Relaxed surfaces of Rh2Ge3S3 (R-3)

Miller indices refer to the conventional cell with roughly a = 11.7 Å, c = 14.5 Å. A slab's termination, or an adsorbate's site, needn't be the most stable one. Unless it was free, the lattice is the bulk crystal's, which may come from another functional.

A (10-11) slab (24 Ge, 16 Rh and 24 S atoms), relaxed in r2SCAN with the first 25 atoms held:
64
Lattice="8.3162 0 0 -0.0258 8.3162 0 0 0 29.815" pbc="T T F"
Ge 4.102 2.994 11.477
Rh 2.012 2.144 12.24
Rh 6.208 2.102 12.224
Rh 2.06 6.262 12.205
Rh 6.178 6.298 12.266
Ge 8.283 7.15 12.996
S 8.247 1.201 13.102
S 1.161 4.198 13.138
Ge 6.946 4.21 13.118
S 2.942 1.248 14.308
Ge 5.309 1.361 14.329
Ge 2.904 7.032 14.295
S 5.271 7.146 14.317
Ge 1.267 4.184 15.506
S 7.052 4.196 15.486
S 8.282 7.192 15.522
Ge 8.246 1.243 15.628
Rh 2.035 2.096 16.358
Rh 6.153 2.131 16.419
Rh 6.201 6.249 16.384
Rh 2.005 6.292 16.401
Ge 4.111 5.4 17.148
S 2.9 0.017 17.304
Ge 5.426 0.024 17.27
S 4.096 3.032 17.261
S 7.119 4.177 7.169
Ge 1.151 4.14 7.387
S -0.02 7.228 7.405
Ge 8.308 1.148 7.692
Rh 6.29 6.185 8.107
Rh 2.073 2.102 8.163
Rh 6.267 2.181 8.226
Rh 1.973 6.229 8.189
Ge 4.138 5.373 8.806
Ge 5.468 0.006 8.898
S 2.974 8.308 8.876
S 4.143 3.024 8.968
S 1.12 5.405 10.121
Ge 1.154 2.906 10.166
S 7.079 2.964 10.199
Ge 7.048 5.494 10.181
Ge 2.828 0.056 11.296
S 5.335 0.059 11.299
S 4.114 5.358 11.369
S 1.124 5.422 18.446
Ge 1.154 2.895 18.46
S 7.112 3.018 18.488
Ge 7.049 5.495 18.473
Ge 2.773 0.117 19.625
S 5.278 0.095 19.661
S 4.083 5.355 19.69
Ge 4.06 3 19.908
Rh 2.013 6.277 20.513
Rh 6.147 2.07 20.611
Rh 1.944 2.155 20.559
Rh 6.146 6.282 20.577
Ge 8.234 7.253 20.937
Ge 7.075 4.192 21.215
S 8.207 1.094 21.307
S 1.028 4.213 21.534
Ge 3.156 7.425 22.23
S 2.94 1.263 22.715
S 5.291 7.101 22.73
Ge 5.442 1.37 22.859

A (0001) slab (36 Ge, 24 Rh and 36 S atoms), relaxed in r2SCAN:
96
Lattice="11.7426 0 0 -5.8713 10.1694 0 0 0 28.8038" pbc="T T F"
S -0.631 2.233 7.23
S -1.974 6.978 7.267
S 1.241 8.2 7.35
S 7.954 1.143 8.227
S 2.924 2.586 8.185
S 6.67 6.312 8.164
Rh -0.021 0.239 8.339
Rh 8.765 5.135 8.431
Rh 2.984 5.009 8.513
Rh 0.087 10.043 8.474
Ge -1.016 3.831 8.709
Ge -1.757 8.548 8.728
Ge 2.557 7.328 8.796
Ge 7.84 3.142 9.437
Ge 4.687 1.68 9.46
Ge 5.093 5.302 9.52
Ge 6.746 8.416 9.475
Ge 9.709 0.172 9.593
Ge 1.209 1.752 9.634
Ge 2.052 4.624 10.606
Ge -2.938 6.087 10.556
Ge 0.872 9.608 10.614
Rh 0.011 3.422 10.849
Rh 5.85 3.368 10.788
Rh -2.952 8.446 10.802
S 2.889 0.687 10.946
S 5.082 7.337 10.942
Rh 2.959 8.469 10.855
S 9.678 2.138 10.952
S 6.665 1.489 12
S 3.815 3.638 12.009
S 7.104 5.014 12.01
S -1.277 5.127 11.979
S 2.085 6.533 12.013
S -0.818 8.703 12.001
S 0.83 2.874 13.041
S -3.809 8.016 13.025
S 2.984 9.464 13.046
Rh 2.936 1.671 13.154
Rh 8.815 1.714 13.159
Rh -0.002 6.784 13.163
Rh 5.857 6.773 13.156
Ge 5.029 0.573 13.467
Ge 8.732 4.08 13.465
Ge 3.862 5.515 13.473
Ge -0.855 1.833 14.329
Ge 4.718 8.511 14.326
Ge -3.856 9.983 14.327
Ge 0.855 4.946 14.475
Ge -2.015 6.966 14.476
Ge 1.154 8.438 14.478
Ge 7.881 1.265 15.331
Ge 3.011 2.7 15.338
Ge 6.713 6.207 15.337
Rh 5.886 0.007 15.648
Rh 2.928 5.066 15.645
Rh -5.869 10.166 15.641
Rh -2.936 5.109 15.65
S -0.83 3.906 15.763
S 2.888 7.485 15.758
S -2.062 8.933 15.779
S 9.657 0.247 16.791
S 1.277 1.653 16.825
S 4.639 1.766 16.794
S 7.927 3.141 16.795
S 5.078 5.29 16.804
S 6.689 8.246 16.802
S 2.064 4.642 17.851
S -2.889 6.093 17.858
Rh 2.913 8.48 17.949
S 0.789 9.612 17.862
Rh -0.011 3.357 17.955
Rh 5.892 3.411 18.016
Rh -2.919 8.503 18.002
Ge 2.938 0.692 18.248
Ge 9.691 2.156 18.198
Ge 4.999 7.341 18.19
Ge -1.209 5.027 19.17
Ge 2.034 6.608 19.211
Ge 6.65 1.478 19.284
Ge 7.056 5.1 19.344
Ge -0.875 8.533 19.329
Ge 3.902 3.638 19.367
Ge 3.314 9.621 20.007
Ge 1.016 2.948 20.094
Ge -4.114 8.401 20.076
Rh 8.759 1.771 20.291
Rh 5.784 6.906 20.33
Rh 2.978 1.645 20.373
Rh 0.021 6.541 20.465
S 5.073 0.468 20.64
S 8.818 4.194 20.619
S 3.789 5.636 20.577
S 4.63 8.749 21.453
S -3.898 9.971 21.537
S 0.631 4.547 21.574

A (10-11) slab (24 Ge, 16 Rh and 24 S atoms), relaxed in r2SCAN with the first 25 atoms held:
64
Lattice="8.3162 0 0 -0.0258 8.3162 0 0 0 29.837" pbc="T T F"
S 7.052 4.196 12.533
Ge 1.267 4.184 12.553
S 8.282 7.192 12.569
Ge 8.246 1.243 12.675
Rh 2.035 2.096 13.405
Rh 6.201 6.249 13.431
Rh 2.005 6.292 13.447
Rh 6.153 2.131 13.466
Ge 4.111 5.4 14.194
Ge 5.426 0.024 14.317
S 4.096 3.032 14.308
S 2.9 0.017 14.351
Ge 1.14 2.893 15.493
S 7.089 3 15.548
S 1.098 5.42 15.486
Ge 7.047 5.526 15.541
Ge 2.787 0.079 16.718
S 5.313 0.086 16.683
S 4.091 5.387 16.726
Ge 4.076 3.02 16.84
Rh 6.182 2.128 17.587
Rh 1.986 2.17 17.603
Rh 2.034 6.288 17.568
Rh 6.153 6.323 17.629
Ge 8.257 7.176 18.359
Ge 1.276 2.941 6.987
S 1.174 5.507 7.045
S 7.081 3.052 7.179
Ge 7.367 5.244 7.575
S 5.221 0.096 8.298
S 4.104 5.322 8.512
Ge 2.952 0.109 8.625
Ge 4.064 3.15 8.888
Rh 1.955 2.217 9.227
Rh 2.041 6.313 9.229
Rh 6.141 2.139 9.303
Rh 6.171 6.338 9.29
Ge 8.275 7.23 10.006
S 8.218 1.248 10.117
S 1.121 4.22 10.161
Ge 6.921 4.214 10.202
Ge 2.909 7.01 11.339
S 5.293 7.133 11.347
S 2.952 1.198 11.381
Ge 5.31 1.322 11.386
S 8.226 1.224 18.455
S 1.139 4.225 18.527
Ge 6.939 4.23 18.551
Ge 2.872 7.101 19.626
S 2.87 1.307 19.682
Ge 5.29 1.362 19.683
S 5.232 7.174 19.654
Ge 1.256 4.202 20.923
S 8.282 7.22 20.858
Ge 8.249 1.247 20.988
S 7.107 4.219 20.968
Rh 2.112 2.042 21.645
Rh 6.148 6.33 21.588
Rh 6.118 2.133 21.712
Rh 2.034 6.375 21.678
Ge 4.111 5.357 22.141
S 4.109 3.112 22.421
Ge 5.308 0.018 22.475
S 2.929 0.035 22.638

A (10-14) slab (48 Ge, 32 Rh and 48 S atoms), relaxed in r2SCAN:
128
Lattice="11.7426 0 0 0 14.3892 0 0 0 30.4152" pbc="T T F"
S 9.546 1.152 7.193
S 0.555 13.115 8.062
Ge 8.009 2.239 8.318
Rh 11.626 1.076 8.412
Rh 5.848 1.24 8.5
S 3.805 0.122 8.595
S 8.827 12.925 9.135
Ge 11.002 3.132 9.29
Ge 2.023 1.495 9.545
Ge 8.939 5.858 9.626
S 0.786 4.629 9.891
S 10.574 7.368 10.047
Ge 1.016 12.152 9.97
Ge 7.063 14.258 9.981
S 7.228 7.208 10.093
Ge 10.531 14.277 10.1
Ge 4.998 2.559 10.197
Rh 2.922 3.643 10.229
Rh 8.856 3.568 10.161
Rh 3.004 10.874 10.195
Rh 8.747 10.857 10.233
S 5.008 9.606 10.368
Ge 3.886 13.062 10.442
S 3.743 5.932 10.528
S 8.861 1.367 11.068
Ge 8.891 8.675 11.174
S 6.682 3.798 11.311
Ge 6.648 10.999 11.259
S 2.056 0.061 11.514
Rh 0.037 6.008 11.746
Ge 2.158 7.038 11.732
Rh 5.873 6.011 11.772
Rh 5.876 13.213 11.815
Rh 11.722 13.188 11.87
S 9.675 4.83 12.106
Ge 9.692 11.957 12.054
S 5.078 1.026 12.295
Ge 5.01 8.185 12.345
S 2.927 3.412 12.5
Ge 2.881 10.62 12.503
Ge 7.862 6.298 13.087
S 7.917 13.366 13.055
S 6.699 9.567 13.302
Ge 6.694 2.368 13.356
Ge 1.16 4.711 13.412
Rh 2.938 1.188 13.464
Rh 8.794 1.223 13.46
Ge 4.722 4.885 13.534
Rh 2.936 8.459 13.507
S 1.252 11.994 13.527
S 4.611 12.07 13.507
Ge 10.927 7.278 13.619
Rh 8.828 8.411 13.574
S 10.904 0.052 13.754
Ge 9.704 3.355 13.973
S 9.668 10.658 14.016
S 2.961 6.201 14.442
Ge 0.861 1.458 14.602
Ge 3.019 13.466 14.557
S 0.801 8.615 14.712
S 7.949 4.849 14.977
Ge 7.881 12.094 15.07
Rh 5.86 3.645 15.231
Rh 11.741 3.623 15.222
Rh 0.002 10.826 15.194
Rh 5.882 10.804 15.184
Ge 3.861 2.355 15.345
S 3.794 9.6 15.438
S 10.942 5.834 15.703
Ge 10.882 12.991 15.814
Ge 8.723 0.983 15.858
S 8.781 8.248 15.973
S 2.075 3.791 16.399
Ge 2.039 11.094 16.443
S 0.838 0.007 16.661
Rh 2.915 6.038 16.841
Ge 0.815 7.171 16.796
S 7.132 2.379 16.908
S 10.491 2.455 16.888
Rh 8.807 5.99 16.908
Ge 7.02 9.564 16.881
Ge 10.583 9.738 17.003
Rh 2.949 13.226 16.955
Rh 8.805 13.261 16.951
S 5.043 4.882 17.113
Ge 5.049 12.081 17.059
Ge 3.881 8.151 17.328
S 3.826 1.083 17.361
Ge 8.861 3.829 17.912
S 8.816 11.037 17.915
Ge 6.732 6.264 18.071
S 6.664 13.423 18.12
S 2.067 9.619 18.309
Ge 2.05 2.492 18.361
Rh 0.02 1.261 18.545
Rh 5.867 1.236 18.6
Rh 5.87 8.438 18.643
Ge 9.584 7.411 18.684
Rh 11.705 8.44 18.669
S 9.687 14.388 18.901
S 5.061 10.65 19.104
Ge 5.094 3.45 19.156
Ge 2.851 5.774 19.241
S 2.882 13.082 19.347
S 8 8.517 19.887
Ge 7.856 1.387 19.973
S 6.735 4.843 20.048
Rh 2.996 3.591 20.182
Rh 8.738 3.575 20.221
Rh 8.82 10.806 20.187
Ge 6.744 11.89 20.218
Ge 1.212 0.171 20.315
S 4.515 7.24 20.322
Rh 2.887 10.881 20.254
Ge 4.679 0.191 20.435
Ge 10.727 2.297 20.445
S 1.169 7.081 20.369
S 10.956 9.82 20.524
Ge 2.804 8.59 20.79
Ge 9.72 12.954 20.87
Ge 0.741 11.317 21.125
S 2.915 1.524 21.28
S 7.938 14.327 21.821
Rh 5.895 13.208 21.915
Rh 0.117 13.373 22.003
Ge 3.734 12.21 22.097
S 11.188 1.334 22.353
S 2.197 13.296 23.222

A (31-42) slab (48 Ge, 32 Rh and 48 S atoms), relaxed in r2SCAN:
128
Lattice="8.3162 0 0 0.1033 26.3224 0 0 0 27.1289" pbc="T T F"
S 0.04 2.811 7.289
Rh 1.931 2.559 8.477
Rh 6.462 2.677 8.491
Ge 7.095 6.438 8.958
S 1.298 6.324 9.147
S 4.188 10.621 9.102
S 3.084 19.638 9.207
Ge 0.164 23.939 9.269
Ge 4.212 2.258 9.367
S 7.313 9.542 9.398
S 5.38 22.875 9.575
Rh 6.198 11.687 9.717
Ge 5.435 13.982 9.734
Ge 5.257 19.489 9.698
S 0.145 21.654 9.712
Rh 6.363 24.976 9.734
Ge 7.161 0.883 9.809
Ge 1.181 9.675 9.79
Rh 2.211 11.803 9.802
S 3.067 14.028 9.836
Ge 2.992 17.177 9.803
S 5.533 17.288 9.816
Rh 2.17 25.094 9.818
S 1.22 0.987 9.864
Ge 3.16 23.006 9.925
Ge 1.274 4.212 10.048
S 7.108 4.167 10.031
Ge 4.208 8.462 10.019
S 4.281 26.172 10.087
Ge 8.331 12.458 10.274
Rh 6.341 7.843 10.849
Rh 2.106 7.834 10.883
Rh 2.194 21.127 10.972
Rh 6.392 21.113 10.958
S 4.186 2.836 11.677
Ge 0.137 16.167 11.816
S 2.979 11.659 11.933
Ge 5.472 11.714 11.924
S 1.29 24.812 11.941
Ge 7.136 24.82 11.92
S 8.319 7.314 12.036
Ge 3.06 14.903 12.096
S 5.407 14.884 12.082
Rh 2.246 17.154 12.137
Ge 4.27 20.734 12.083
S 7.196 1.687 12.157
Ge 1.244 1.782 12.218
Rh 6.345 17.089 12.162
Rh 6.244 3.921 12.281
Rh 2.127 3.999 12.297
Ge 5.394 6.145 12.258
S 0.075 13.719 12.328
Ge 7.26 19.338 12.306
Ge 4.171 0.447 12.42
S 3.035 6.193 12.436
S 1.285 19.408 12.397
Ge 2.888 9.355 12.609
S 5.402 9.447 12.572
S 7.219 22.571 12.638
Ge 1.391 22.573 12.679
S 4.256 18.228 12.757
Ge 0.02 4.967 12.886
Rh 2.127 13.177 13.517
Rh 2.178 26.306 13.549
Rh 6.267 0.017 13.612
Rh 6.319 13.21 13.58
Ge 0.057 8.227 14.242
S 4.241 21.288 14.372
Ge 5.505 3.839 14.52
S 1.278 16.945 14.491
Ge 7.106 16.943 14.45
S 2.992 3.747 14.556
S 5.359 7.001 14.693
Ge 4.223 12.747 14.709
S 7.212 20.108 14.732
Rh 6.267 9.195 14.832
Rh 2.15 9.272 14.848
Ge 1.236 20.179 14.823
S 0.106 25.797 14.801
Ge 3 7.049 14.871
Ge 7.15 11.411 14.911
S 1.198 11.507 14.972
Ge 4.227 18.782 15.046
Rh 2.151 22.427 14.967
Rh 6.251 22.362 14.992
S 3.09 24.632 15.047
Ge 5.437 24.613 15.033
S 0.075 5.88 15.093
Ge 2.922 1.48 15.204
S 5.415 1.535 15.196
Ge 1.361 14.696 15.209
S 7.207 14.704 15.188
Ge 8.36 23.35 15.312
S 4.208 10.358 15.452
Rh 6.287 5.359 16.246
Rh 2.105 18.404 16.171
Rh 6.303 18.389 16.157
Rh 2.053 5.351 16.279
Ge 0.062 0.735 16.855
S 4.216 13.344 17.042
Ge 4.186 4.732 17.11
S 1.286 9.026 17.097
Ge 7.12 8.982 17.08
Ge 5.337 16.511 17.204
Rh 6.182 1.391 17.327
Ge 7.212 3.519 17.338
S 7.173 12.207 17.265
Ge 1.233 12.311 17.32
Rh 6.327 14.422 17.31
S 2.964 22.228 17.313
Ge 5.505 22.339 17.326
S 5.43 25.488 17.293
Rh 2.196 1.507 17.411
Rh 2.133 14.54 17.395
S 8.352 17.862 17.417
Ge 3.24 20.027 17.431
Ge 3.062 25.534 17.395
S 3.117 16.641 17.554
S 1.08 3.652 17.731
Ge 4.181 10.935 17.762
Ge 8.333 15.577 17.86
S 5.413 19.878 17.922
S 4.205 2.572 18.027
S 7.095 6.87 17.982
Ge 1.299 6.756 18.171
Rh 1.931 10.517 18.638
Rh 6.463 10.634 18.652
S 8.354 10.383 19.84

A (10-11) slab (48 Ge, 32 Rh and 48 S atoms), relaxed in r2SCAN:
128
Lattice="8.3162 0 0 0.0516 16.6323 0 0 0 31.0057" pbc="T T F"
Ge 7.068 13.836 6.941
S 7.151 11.337 7.083
S 1.323 13.697 7.077
Ge 0.99 11.555 7.584
S 4.191 9.449 8.269
S 4.186 1.174 8.389
S 7.283 0.051 8.533
S 7.264 8.251 8.547
Ge 4.166 7.162 8.578
Ge 4.237 15.484 8.577
Ge 1.161 0.074 8.873
Ge 1.152 8.278 8.853
Rh 6.256 10.348 9.239
Rh 2.14 14.582 9.213
Rh 6.358 14.576 9.175
Rh 6.2 2.01 9.334
Rh 2.133 10.4 9.291
Rh 2.2 2.096 9.429
Rh 2.131 6.218 9.356
Rh 6.249 6.314 9.421
Ge 5.427 12.477 9.875
Ge 0.021 2.87 10.114
Ge 5.391 4.158 10.058
S 8.331 5.315 10.083
S 3.073 12.492 10.101
S 8.332 13.685 10.128
S 3.039 4.18 10.196
Ge 8.304 11.145 10.189
S 5.42 7.174 11.336
Ge 5.526 9.57 11.334
Ge 2.926 15.459 11.327
S 5.422 15.526 11.309
S 2.96 1.227 11.406
Ge 5.481 1.243 11.408
Ge 2.93 7.15 11.365
S 3.009 9.54 11.36
S 0.07 2.985 12.511
Ge 0.079 5.489 12.501
S 0.099 11.301 12.524
S 5.41 12.508 12.517
Ge 0.084 13.832 12.505
S 5.372 4.186 12.592
Ge 3.057 12.522 12.638
Ge 3.007 4.209 12.693
Rh 2.104 2.105 13.433
Rh 6.292 6.235 13.397
Rh 2.139 10.424 13.401
Rh 6.332 10.436 13.447
Rh 2.182 14.61 13.416
Rh 6.303 14.562 13.381
Rh 6.312 2.129 13.479
Rh 2.158 6.303 13.451
Ge 7.153 0.014 14.193
Ge 7.183 8.328 14.179
S 1.199 0.062 14.295
Ge 4.213 1.371 14.332
S 4.227 7.142 14.34
S 1.231 8.39 14.296
Ge 4.244 9.676 14.301
S 4.242 15.459 14.319
Ge 1.366 3.003 15.542
S 7.154 3.022 15.529
S 1.261 5.373 15.508
Ge 7.051 5.397 15.491
Ge 1.394 11.313 15.515
S 7.184 11.336 15.497
S 1.292 13.687 15.477
Ge 7.079 13.707 15.464
S 7.195 0.015 16.711
S 4.204 1.251 16.687
Ge 4.202 7.034 16.705
S 7.215 8.32 16.71
S 4.219 9.568 16.666
Ge 4.232 15.339 16.674
Ge 1.241 0.063 16.812
Ge 1.263 8.382 16.826
Rh 2.134 14.581 17.527
Rh 2.142 2.147 17.625
Rh 6.263 2.099 17.589
Rh 2.113 6.274 17.559
Rh 6.306 6.285 17.605
Rh 6.287 10.407 17.555
Rh 2.153 10.475 17.609
Rh 6.341 14.604 17.573
Ge 5.438 12.501 18.313
Ge 5.388 4.187 18.368
S 3.073 12.523 18.414
Ge 0.045 2.877 18.501
S 3.035 4.202 18.488
S 0.03 5.409 18.482
Ge 0.05 11.22 18.504
S 0.059 13.724 18.495
S 5.436 7.17 19.646
Ge 5.516 9.559 19.64
Ge 2.965 15.467 19.597
S 5.485 15.483 19.6
S 3.024 1.183 19.696
Ge 5.519 1.25 19.679
Ge 2.92 7.139 19.672
S 3.025 9.536 19.67
Ge 0.141 5.564 20.817
S 5.406 12.529 20.81
S 0.113 3.025 20.878
S 5.372 4.217 20.905
S 0.114 11.394 20.923
Ge 3.055 12.552 20.948
Ge 0.108 13.84 20.892
Ge 3.018 4.232 21.13
Rh 2.197 10.396 21.585
Rh 6.246 14.614 21.577
Rh 6.312 6.31 21.715
Rh 6.314 10.491 21.65
Rh 2.245 14.7 21.671
Rh 2.088 2.134 21.831
Rh 6.305 2.128 21.792
Rh 2.19 6.361 21.767
Ge 7.233 0.003 22.133
Ge 7.293 8.431 22.152
Ge 4.209 1.226 22.428
Ge 4.279 9.548 22.427
S 1.11 0.026 22.472
S 1.181 8.459 22.459
S 4.259 15.535 22.617
S 4.254 7.26 22.737
Ge 7.455 5.155 23.422
S 7.123 3.013 23.929
S 1.295 5.372 23.923
Ge 1.377 2.874 24.065
